Relaxed structures from a DFT study of SiN(C(CH3)(NCH3))(CH3) adsorbed on Ru/Si-terminated CsCl-type RuSi(110)

They can include metastable forms and reference structures, such as a clean host or a free molecule. Learned potentials proposed many of the starting structures, and made any amorphous part.

A slab (C4H9N2Ru32Si33), relaxed in rev-vdW-DF2 with the first 32 atoms held:
80
Lattice="10.1525 0 0 -3.3842 9.5719 0 0 0 25" pbc="T T F"
Ru 0.846 1.196 6
Si 3.384 1.196 6
Ru 5.922 1.196 6
Si 8.46 1.196 6
Si 0 3.59 6
Ru 2.538 3.59 6
Si 5.076 3.59 6
Ru 7.614 3.59 6
Ru -0.846 5.982 6
Si 1.692 5.982 6
Ru 4.23 5.982 6
Si 6.768 5.982 6
Si -1.692 8.375 6
Ru 0.846 8.375 6
Si 3.384 8.375 6
Ru 5.922 8.375 6
Si 0 0 8.072
Ru 2.538 0 8.072
Si 5.076 0 8.072
Ru 7.614 0 8.072
Ru -0.846 2.393 8.072
Si 1.692 2.393 8.072
Ru 4.23 2.393 8.072
Si 6.768 2.393 8.072
Si -1.692 4.786 8.072
Ru 0.846 4.786 8.072
Si 3.384 4.786 8.072
Ru 5.922 4.786 8.072
Ru -2.538 7.179 8.072
Si 0 7.179 8.072
Ru 2.538 7.179 8.072
Si 5.076 7.179 8.072
Ru 5.923 1.21 10.097
Ru 2.535 3.605 10.073
Ru -0.859 5.978 10.097
Ru 4.241 5.975 10.083
Ru 0.824 8.391 10.099
Ru 5.907 8.373 10.073
Ru 0.799 1.23 10.189
Si 3.399 1.193 10.193
Si 8.456 1.183 10.213
Ru 7.701 3.528 10.186
Si 0.011 3.598 10.214
Si 5.075 3.598 10.174
Si 1.696 5.995 10.158
Si 6.76 5.98 10.175
Si -1.684 8.361 10.192
Si 3.373 8.368 10.159
Ru 4.224 2.433 12.118
Si 1.79 2.617 12.117
Ru 5.958 4.758 12.114
Ru 0.848 4.866 12.133
Ru 2.547 7.173 12.105
Ru 7.573 7.17 12.118
Si 6.59 9.406 12.115
Ru 4.157 9.544 12.134
Si 6.751 2.339 12.21
Si -1.649 4.821 12.21
Ru -0.825 9.554 12.197
Si 0.008 7.234 12.312
Si 1.642 9.545 12.31
Si 3.452 4.847 12.373
Si 5.041 7.093 12.373
Ru -0.669 2.271 12.563
Si 1.096 1.017 13.712
H 7.301 3.705 14.36
N 9.057 2.587 14.726
C 7.946 3.421 15.196
N 0.714 1.275 15.398
C -0.361 2.076 15.692
H 8.313 4.357 15.652
H 2.283 0.011 15.912
H 7.317 2.888 15.926
C 1.533 0.629 16.425
H 2.068 1.365 17.046
C -0.663 2.348 17.142
H -2.452 9.543 17.07
H -0.768 3.428 17.317
H 8.536 1.881 17.431
H 0.118 1.967 17.804

A slab (C4H9N2Ru32Si33), relaxed in rev-vdW-DF2 with the first 32 atoms held:
80
Lattice="10.1525 0 0 -3.3842 9.5719 0 0 0 25" pbc="T T F"
Ru 0.846 1.196 6
Si 3.384 1.196 6
Ru 5.922 1.196 6
Si 8.46 1.196 6
Si 0 3.59 6
Ru 2.538 3.59 6
Si 5.076 3.59 6
Ru 7.614 3.59 6
Ru -0.846 5.982 6
Si 1.692 5.982 6
Ru 4.23 5.982 6
Si 6.768 5.982 6
Si -1.692 8.375 6
Ru 0.846 8.375 6
Si 3.384 8.375 6
Ru 5.922 8.375 6
Si 0 0 8.072
Ru 2.538 0 8.072
Si 5.076 0 8.072
Ru 7.614 0 8.072
Ru -0.846 2.393 8.072
Si 1.692 2.393 8.072
Ru 4.23 2.393 8.072
Si 6.768 2.393 8.072
Si -1.692 4.786 8.072
Ru 0.846 4.786 8.072
Si 3.384 4.786 8.072
Ru 5.922 4.786 8.072
Ru -2.538 7.179 8.072
Si 0 7.179 8.072
Ru 2.538 7.179 8.072
Si 5.076 7.179 8.072
Ru 7.605 3.561 10.033
Ru 0.871 1.192 10.141
Ru 5.915 1.188 10.096
Ru 2.533 3.588 10.098
Ru -0.856 6.024 10.079
Ru 4.255 5.971 10.092
Ru 0.822 8.41 10.13
Ru 5.941 8.369 10.11
Si 3.403 1.221 10.172
Si 8.457 1.206 10.187
Si -0.034 3.622 10.203
Si 5.078 3.584 10.184
Si 6.774 5.913 10.157
Si 1.715 5.963 10.171
Si -1.707 8.382 10.21
Si 3.394 8.386 10.173
Ru 7.597 0.013 12.134
Ru 4.22 2.397 12.133
Ru -0.874 2.477 12.144
Ru 5.985 4.748 12.136
Ru 0.83 4.783 12.138
Si 0.113 7.102 12.113
Ru 2.597 7.177 12.106
Si 10.075 0.1 12.209
Si 6.786 2.408 12.236
Ru 7.552 7.161 12.196
Si 5.076 0 12.285
Si 1.693 2.384 12.283
Si 3.414 4.795 12.283
Si 5.077 7.177 12.273
Ru -0.862 9.526 12.257
Si -1.599 4.991 12.926
Si -1.429 8.027 13.967
H 7.27 3.46 14.91
N -1.449 4.978 14.859
N -0.482 7.087 15.202
H 8.89 2.912 15.389
H 0.614 8.854 15.422
C 8.174 3.747 15.466
C -0.737 5.812 15.607
H 1.561 7.382 15.709
C 0.58 7.854 15.874
H 7.889 3.91 16.513
H 0.988 5.475 16.808
C -0.104 5.358 16.894
H 0.395 7.964 16.953
H -0.307 4.307 17.107
H -0.431 5.968 17.749

A slab (C4H9N2Ru32Si33), relaxed in rev-vdW-DF2 with the first 32 atoms held:
80
Lattice="10.1525 0 0 -3.3842 9.5719 0 0 0 25" pbc="T T F"
Ru 0.846 1.196 6
Si 3.384 1.196 6
Ru 5.922 1.196 6
Si 8.46 1.196 6
Si 0 3.59 6
Ru 2.538 3.59 6
Si 5.076 3.59 6
Ru 7.614 3.59 6
Ru -0.846 5.982 6
Si 1.692 5.982 6
Ru 4.23 5.982 6
Si 6.768 5.982 6
Si -1.692 8.375 6
Ru 0.846 8.375 6
Si 3.384 8.375 6
Ru 5.922 8.375 6
Si 0 0 8.072
Ru 2.538 0 8.072
Si 5.076 0 8.072
Ru 7.614 0 8.072
Ru -0.846 2.393 8.072
Si 1.692 2.393 8.072
Ru 4.23 2.393 8.072
Si 6.768 2.393 8.072
Si -1.692 4.786 8.072
Ru 0.846 4.786 8.072
Si 3.384 4.786 8.072
Ru 5.922 4.786 8.072
Ru -2.538 7.179 8.072
Si 0 7.179 8.072
Ru 2.538 7.179 8.072
Si 5.076 7.179 8.072
Ru 0.855 1.185 10.089
Ru 5.905 1.188 10.062
Si 5.063 3.546 10.106
Ru 2.532 3.579 10.07
Ru 7.613 3.588 10.074
Ru 4.258 5.957 10.122
Ru 0.825 8.366 10.068
Ru 5.915 8.373 10.083
Si 3.385 1.187 10.166
Si 8.456 1.217 10.152
Si 0.031 3.604 10.222
Ru -0.87 5.979 10.242
Si 1.71 5.981 10.183
Si 6.776 5.994 10.223
Si -1.708 8.39 10.2
Si 3.374 8.405 10.152
Ru 2.578 0.006 12.13
Ru 7.592 0.104 12.108
Ru -0.834 2.368 12.104
Ru 4.245 2.405 12.096
Ru 2.555 7.252 12.083
Ru 5.949 4.72 12.156
Ru 1.01 4.787 12.165
Si 3.435 4.806 12.232
Ru 7.465 7.277 12.233
Si 0.003 0.042 12.282
Si 5.1 0.043 12.274
Si 1.705 2.41 12.251
Si -0.014 7.21 12.293
Si 5.003 7.364 12.27
Si 6.789 2.433 12.352
Si 8.426 4.654 12.367
N 0.063 6.054 13.765
C -1.264 5.484 14.096
Si 6.104 6.013 14.118
N -2.287 6.568 14.265
H 1.831 6.934 14.506
C 0.973 6.359 14.895
H -1.188 8.242 14.993
H -0.451 3.75 15.087
C -1.219 4.517 15.27
H 1.367 5.431 15.335
C -2.029 7.6 15.295
H 7.963 4.004 15.363
H 7.23 8.235 15.383
H 0.481 6.955 15.678
H -0.998 5.013 16.229
H -1.823 7.143 16.276

A slab (C4H9N2Ru32Si33), relaxed in rev-vdW-DF2 with the first 32 atoms held:
80
Lattice="10.1525 0 0 -3.3842 9.5719 0 0 0 25" pbc="T T F"
Ru 0.846 1.196 6
Si 3.384 1.196 6
Ru 5.922 1.196 6
Si 8.46 1.196 6
Si 0 3.59 6
Ru 2.538 3.59 6
Si 5.076 3.59 6
Ru 7.614 3.59 6
Ru -0.846 5.982 6
Si 1.692 5.982 6
Ru 4.23 5.982 6
Si 6.768 5.982 6
Si -1.692 8.375 6
Ru 0.846 8.375 6
Si 3.384 8.375 6
Ru 5.922 8.375 6
Si 0 0 8.072
Ru 2.538 0 8.072
Si 5.076 0 8.072
Ru 7.614 0 8.072
Ru -0.846 2.393 8.072
Si 1.692 2.393 8.072
Ru 4.23 2.393 8.072
Si 6.768 2.393 8.072
Si -1.692 4.786 8.072
Ru 0.846 4.786 8.072
Si 3.384 4.786 8.072
Ru 5.922 4.786 8.072
Ru -2.538 7.179 8.072
Si 0 7.179 8.072
Ru 2.538 7.179 8.072
Si 5.076 7.179 8.072
Ru -0.865 5.956 10.043
Ru 0.862 8.403 10.043
Si 3.41 1.233 10.131
Ru 5.918 1.215 10.084
Ru 2.526 3.595 10.093
Ru 7.596 3.584 10.084
Si 6.743 5.948 10.124
Ru 4.216 5.986 10.091
Ru 0.879 1.159 10.168
Si 8.442 1.21 10.17
Si -0.001 3.599 10.182
Si 5.077 3.591 10.19
Si 1.646 6.013 10.201
Si -1.632 8.339 10.23
Si 3.376 8.374 10.178
Ru 5.957 8.357 10.16
Ru 7.547 0.028 12.121
Ru 4.2 2.391 12.121
Ru 9.262 2.443 12.121
Ru 0.846 4.808 12.14
Ru 5.925 4.827 12.117
Ru 2.518 7.173 12.135
Si 6.739 2.418 12.239
Si 3.399 4.777 12.226
Ru -2.432 7.105 12.172
Ru -0.719 9.501 12.188
Si 9.967 0.114 12.297
Si 1.666 2.408 12.263
Si -1.637 4.831 12.292
Si 5.056 7.201 12.268
Si 1.677 9.508 12.293
Si 0.04 7.147 12.982
Si -2.067 8.656 13.837
H 2.173 6.581 14.619
N 0.163 7.078 14.925
C 1.409 6.458 15.401
N -1.807 8.172 15.538
H 1.289 5.374 15.57
C -0.729 7.423 15.856
H 6.582 9.175 16.014
H 1.777 6.947 16.314
C -2.842 8.522 16.514
H 6.771 7.631 16.872
H -0.119 5.978 17.328
C -0.551 6.985 17.284
H -2.425 9.071 17.372
H -1.505 6.976 17.82
H 0.131 7.665 17.821

A slab (C4H9N2Ru32Si33), relaxed in rev-vdW-DF2 with the first 32 atoms held:
80
Lattice="10.1525 0 0 -3.3842 9.5719 0 0 0 25" pbc="T T F"
Ru 0.846 1.196 6
Si 3.384 1.196 6
Ru 5.922 1.196 6
Si 8.46 1.196 6
Si 0 3.59 6
Ru 2.538 3.59 6
Si 5.076 3.59 6
Ru 7.614 3.59 6
Ru -0.846 5.982 6
Si 1.692 5.982 6
Ru 4.23 5.982 6
Si 6.768 5.982 6
Si -1.692 8.375 6
Ru 0.846 8.375 6
Si 3.384 8.375 6
Ru 5.922 8.375 6
Si 0 0 8.072
Ru 2.538 0 8.072
Si 5.076 0 8.072
Ru 7.614 0 8.072
Ru -0.846 2.393 8.072
Si 1.692 2.393 8.072
Ru 4.23 2.393 8.072
Si 6.768 2.393 8.072
Si -1.692 4.786 8.072
Ru 0.846 4.786 8.072
Si 3.384 4.786 8.072
Ru 5.922 4.786 8.072
Ru -2.538 7.179 8.072
Si 0 7.179 8.072
Ru 2.538 7.179 8.072
Si 5.076 7.179 8.072
Ru 0.868 1.186 10.12
Si 3.403 1.217 10.142
Ru 5.923 1.197 10.084
Ru 2.483 3.627 10.129
Ru 7.609 3.587 10.091
Si 6.745 5.949 10.137
Ru -0.84 5.969 10.124
Ru 4.231 5.964 10.077
Ru 5.954 8.348 10.113
Ru 0.822 8.391 10.114
Si 8.451 1.2 10.164
Si -0.009 3.598 10.205
Si 5.075 3.587 10.177
Si 1.687 5.999 10.201
Si -1.681 8.366 10.226
Si 3.394 8.382 10.153
Ru 4.22 2.382 12.105
Ru 9.274 2.392 12.117
Ru 5.915 4.791 12.124
Ru 2.609 7.204 12.095
Ru 4.225 9.571 12.114
Si 10.09 0.03 12.187
Si 1.704 2.393 12.222
Si 3.398 4.791 12.238
Si 8.435 4.791 12.204
Ru -2.515 7.152 12.216
Ru -0.86 9.56 12.233
Si 5.079 0.01 12.257
Si 6.754 2.373 12.295
Ru 0.842 4.809 12.28
Si 5.11 7.189 12.324
Si 0.16 7.213 12.469
Si -1.587 8.236 14.107
N 0.453 4.894 14.428
N 0.085 7.219 14.492
H -0.353 2.967 14.743
H 1.412 3.093 14.891
H 1.047 9.066 14.854
C 0.467 3.603 15.126
C 0.027 5.927 15.084
H 2.088 7.63 15.116
C 1.075 8.041 15.247
H 0.378 3.704 16.215
H 0.813 8.069 16.316
H -1.319 5.086 16.537
C -0.551 5.87 16.478
H -1.021 6.829 16.725
H 0.215 5.65 17.238
